Relaxed structures: P63/mmc Co(0001) on F-43m AlSb(110)

10 cells of Co(0001) on 2 of AlSb(110), with [1-100] along [1-10]; the film is strained by +2.1% and +0.0% in the plane and −1.1% along its normal. The learned potential PET-MAD placed the film on the substrate, for up to three pairs of terminations. DFT then relaxed up to 6 Å on each side of the interface, with the rest of the substrate held and the rest of the film rigid, and the same atoms of each slab alone.

The strained slab of P63/mmc Co(0001) alone (Co60), relaxed in r2SCAN+rVV10:
60
Lattice="4.3594 0 0 0 12.3304 0 0 0 23.04" pbc="T T F"
Co 3.244 0.569 6.592
Co 1.065 1.802 6.592
Co 3.244 3.034 6.592
Co 1.065 4.268 6.592
Co 3.244 5.501 6.592
Co 1.065 6.734 6.592
Co 3.244 7.967 6.592
Co 1.065 9.2 6.592
Co 3.244 10.433 6.592
Co 1.065 11.666 6.592
Co 1.809 0.569 8.503
Co 3.989 1.802 8.503
Co 1.809 3.034 8.503
Co 3.989 4.268 8.503
Co 1.809 5.501 8.503
Co 3.989 6.734 8.503
Co 1.809 7.967 8.503
Co 3.989 9.2 8.503
Co 1.809 10.433 8.503
Co 3.989 11.666 8.503
Co 3.243 0.568 10.551
Co 1.063 1.801 10.551
Co 3.243 3.034 10.551
Co 1.063 4.268 10.551
Co 3.243 5.5 10.551
Co 1.063 6.734 10.551
Co 3.243 7.967 10.551
Co 1.063 9.2 10.551
Co 3.243 10.433 10.551
Co 1.063 11.666 10.551
Co 1.8 0.568 12.509
Co 3.98 1.801 12.509
Co 1.8 3.034 12.509
Co 3.98 4.268 12.509
Co 1.8 5.5 12.509
Co 3.98 6.734 12.509
Co 1.8 7.967 12.509
Co 3.98 9.2 12.509
Co 1.8 10.433 12.509
Co 3.98 11.666 12.509
Co 3.253 0.568 14.488
Co 1.073 1.801 14.488
Co 3.253 3.034 14.488
Co 1.073 4.268 14.488
Co 3.253 5.5 14.488
Co 1.073 6.734 14.488
Co 3.253 7.967 14.488
Co 1.073 9.2 14.488
Co 3.253 10.433 14.488
Co 1.073 11.666 14.488
Co 1.8 0.568 16.467
Co 3.98 1.801 16.467
Co 1.8 3.034 16.467
Co 3.98 4.268 16.467
Co 1.8 5.5 16.467
Co 3.98 6.734 16.467
Co 1.8 7.967 16.467
Co 3.98 9.2 16.467
Co 1.8 10.433 16.467
Co 3.98 11.666 16.467
